Relaxed crystal structures

Hf4CuP (P4/mcc), relaxed in r2SCAN+rVV10:
{"group": "P4/mcc", "cell": {"a": 6.414, "c": 5.215}, "sites": [["Hf", "8m", 0.159, 0.3449, 0], ["Cu", "2a", 0, 0, 0.25], ["P", "2c", 0.5, 0.5, 0.25]]}

HfFeSi (Pnma), relaxed in r2SCAN+rVV10:
{"group": "Pnma", "cell": {"a": 6.506, "b": 3.607, "c": 7.555}, "sites": [["Hf", "4c", 0.0339, 0.25, 0.6757], ["Fe", "4c", 0.1316, 0.25, 0.0603], ["Si", "4c", 0.7641, 0.25, 0.1264]]}

Hf4NiP2Te2 (P-3m1), relaxed in r2SCAN+rVV10:
{"group": "P-3m1", "cell": {"a": 3.699, "c": 16.102}, "sites": [["Ni", "1a", 0, 0, 0], ["Hf", "2d", "1/3", "2/3", 0.0924], ["P", "2d", "2/3", "1/3", 0.1878], ["Hf", "2c", 0, 0, 0.2797], ["Te", "2d", "1/3", "2/3", 0.3969]]}

HfNiBe (P-6m2), relaxed in LDA:
{"group": "P-6m2", "cell": {"a": 3.842, "c": 3.022}, "sites": [["Hf", "1a", 0, 0, 0], ["Ni", "1d", "1/3", "2/3", 0.5], ["Be", "1f", "2/3", "1/3", 0.5]]}

Hf2CuGaSb2 (P-4m2), relaxed in r2SCAN+rVV10:
{"group": "P-4m2", "cell": {"a": 3.897, "c": 8.096}, "sites": [["Cu", "1a", 0, 0, 0], ["Ga", "1b", 0.5, 0.5, 0], ["Hf", "2g", 0, 0.5, 0.2573], ["Sb", "2g", 0, 0.5, 0.6353]]}

Hf3Hg2B4 (P-3m1), relaxed in r2SCAN+rVV10:
{"group": "P-3m1", "cell": {"a": 3.17, "c": 13.983}, "sites": [["Hf", "1a", 0, 0, 0], ["Hf", "2c", 0, 0, 0.2425], ["B", "2d", "1/3", "2/3", 0.1235], ["B", "2d", "2/3", "1/3", 0.1246], ["Hg", "2d", "1/3", "2/3", 0.4129]]}

Hf3Cd2B4 (P-3m1), relaxed in r2SCAN+rVV10:
{"group": "P-3m1", "cell": {"a": 3.148, "c": 14.256}, "sites": [["Hf", "1a", 0, 0, 0], ["Hf", "2c", 0, 0, 0.2391], ["B", "2d", "1/3", "2/3", 0.1216], ["B", "2d", "2/3", "1/3", 0.1223], ["Cd", "2d", "1/3", "2/3", 0.4141]]}

Hf2HgB2Te (P3m1), relaxed in LDA:
{"group": "P3m1", "cell": {"a": 3.238, "c": 10.388}, "sites": [["Hf", "1a", 0, 0, 0.151], ["Hf", "1a", 0, 0, 0.8398], ["B", "1b", "1/3", "2/3", -0.0073], ["B", "1c", "2/3", "1/3", -0.005], ["Te", "1b", "1/3", "2/3", 0.3628], ["Hg", "1c", "2/3", "1/3", 0.6214]]}

Hf2HgB2Te (P-3m1), relaxed in r2SCAN+rVV10:
{"group": "P-3m1", "cell": {"a": 3.257, "c": 21.905}, "sites": [["Hg", "2d", "1/3", "2/3", 0.0545], ["Hf", "2c", 0, 0, 0.1616], ["B", "2d", "1/3", "2/3", 0.237], ["B", "2d", "2/3", "1/3", 0.2351], ["Hf", "2c", 0, 0, 0.3116], ["Te", "2d", "2/3", "1/3", 0.414]]}

Hf4ZnSi (P4/mcc), relaxed in LDA:
{"group": "P4/mcc", "cell": {"a": 6.534, "c": 5.036}, "sites": [["Hf", "8m", 0.1569, 0.3496, 0], ["Zn", "2a", 0, 0, 0.25], ["Si", "2c", 0.5, 0.5, 0.25]]}

Hf3Hg2B4 (P-6m2), relaxed in r2SCAN+rVV10:
{"group": "P-6m2", "cell": {"a": 3.159, "c": 14.422}, "sites": [["Hf", "1a", 0, 0, 0], ["Hf", "2g", 0, 0, 0.2357], ["B", "2h", "1/3", "2/3", 0.1202], ["B", "2i", "2/3", "1/3", 0.1205], ["Hg", "2h", "1/3", "2/3", 0.4033]]}

Hf3Hg2B4 (P-3m1), relaxed in LDA:
{"group": "P-3m1", "cell": {"a": 3.135, "c": 13.786}, "sites": [["Hf", "1a", 0, 0, 0], ["Hf", "2c", 0, 0, 0.243], ["B", "2d", "1/3", "2/3", 0.1237], ["B", "2d", "2/3", "1/3", 0.1246], ["Hg", "2d", "1/3", "2/3", 0.413]]}
